Relaxed structures: R3m NiS(11-20) on I4/mmm Bi2O2Se(101)

6 cells of NiS(11-20) on 4 of Bi2O2Se(101), with [1-10-4] along [1-1-1]; the film is strained by +0.0% and −2.6% in the plane and +1.1% along its normal. The learned potential PET-MAD placed the film on the substrate, for up to three pairs of terminations. DFT then relaxed up to 6 Å on each side of the interface, with the rest of the substrate held and the rest of the film rigid, and the same atoms of each slab alone.

The strained slab of R3m NiS(11-20) alone (54 Ni and 54 S atoms), relaxed in r2SCAN+rVV10:
108
Lattice="1.9422 6.4131 0 -13.5957 6.4131 0 0 0 26.88" pbc="T T F"
S -1.665 3.724 6.846
S -11.35 5.874 6.833
S -5.547 7.995 6.831
S -4.69 3.015 7.145
S 1.161 5.127 7.134
S -8.581 7.33 7.162
Ni -2.712 1.966 7.685
Ni 0.32 3.12 7.715
Ni -9.342 5.284 7.713
Ni -6.594 6.243 7.676
Ni -3.553 7.39 7.703
Ni -10.433 10.53 7.678
Ni -3.297 4.246 8.315
Ni -12.997 6.365 8.319
Ni -7.156 8.524 8.318
Ni -0.788 5.082 8.383
Ni -10.517 7.222 8.383
Ni -4.685 9.345 8.377
S -0.786 1.581 8.701
S -4.678 5.873 8.707
S -8.526 10.166 8.703
S -7.576 4.748 8.801
S -1.772 6.884 8.797
S -11.471 9.047 8.786
S -3.125 3.45 10.386
S -0.25 4.519 10.418
S -9.967 6.662 10.419
S -7.009 7.724 10.387
S -4.137 8.79 10.419
S -10.893 11.999 10.387
Ni -1.051 2.477 10.748
Ni -7.861 5.69 10.767
Ni -4.938 6.753 10.755
Ni -2.036 7.828 10.768
Ni -11.746 9.969 10.768
Ni -8.818 11.031 10.754
Ni -4.788 3.375 11.983
Ni -1.875 4.435 12.001
S -5.951 5.222 11.994
Ni 1.038 5.514 11.984
S -3.04 6.287 11.999
Ni -11.587 6.575 12.003
S -0.124 7.362 11.992
Ni -8.671 7.652 11.982
S -12.751 8.425 11.997
Ni -5.763 8.711 12.002
S -9.834 9.499 11.991
S -6.926 10.565 12
Ni -1.085 2.472 13.265
Ni -7.882 5.679 13.265
Ni -4.969 6.747 13.265
Ni -2.056 7.816 13.265
Ni -11.767 9.954 13.265
Ni -8.854 11.023 13.265
S -3.058 3.463 13.615
S -0.145 4.532 13.615
S -9.856 6.67 13.615
S -6.943 7.739 13.615
S -4.029 8.808 13.615
S -10.827 12.014 13.615
S -1.116 1.325 15.178
S -7.914 4.531 15.178
S -5 5.6 15.178
S -2.087 6.669 15.178
S -11.798 8.807 15.178
S -8.885 9.876 15.178
Ni -5.914 3.561 15.532
Ni -3.001 4.63 15.532
Ni -0.087 5.699 15.532
Ni -12.712 6.768 15.532
Ni -9.798 7.837 15.532
Ni -6.885 8.906 15.532
Ni 0.025 2.271 16.796
S -3.966 3.104 16.758
S -1.052 4.173 16.758
Ni -6.773 5.478 16.796
S -10.764 6.311 16.758
Ni -3.859 6.546 16.796
S -7.85 7.38 16.758
Ni -0.946 7.615 16.796
S -4.937 8.449 16.758
Ni -10.657 9.753 16.796
Ni -7.744 10.822 16.796
S -11.735 11.655 16.758
Ni -5.802 3.494 18.067
Ni -2.889 4.563 18.067
Ni 0.025 5.632 18.067
Ni -12.6 6.701 18.067
Ni -9.687 7.769 18.067
Ni -6.773 8.838 18.067
S -1.352 1.31 18.461
S -8.149 4.516 18.461
S -5.236 5.585 18.461
S -2.323 6.654 18.461
S -12.034 8.792 18.461
S -9.121 9.861 18.461
Ni -3.32 2.015 19.38
Ni -0.407 3.084 19.38
Ni -10.118 5.221 19.38
Ni -7.205 6.29 19.38
Ni -4.291 7.359 19.38
Ni -11.089 10.566 19.38
S -5.252 2.687 20.074
S -2.338 3.755 20.074
S 0.575 4.824 20.074
S -12.05 5.893 20.074
S -9.136 6.962 20.074
S -6.223 8.031 20.074
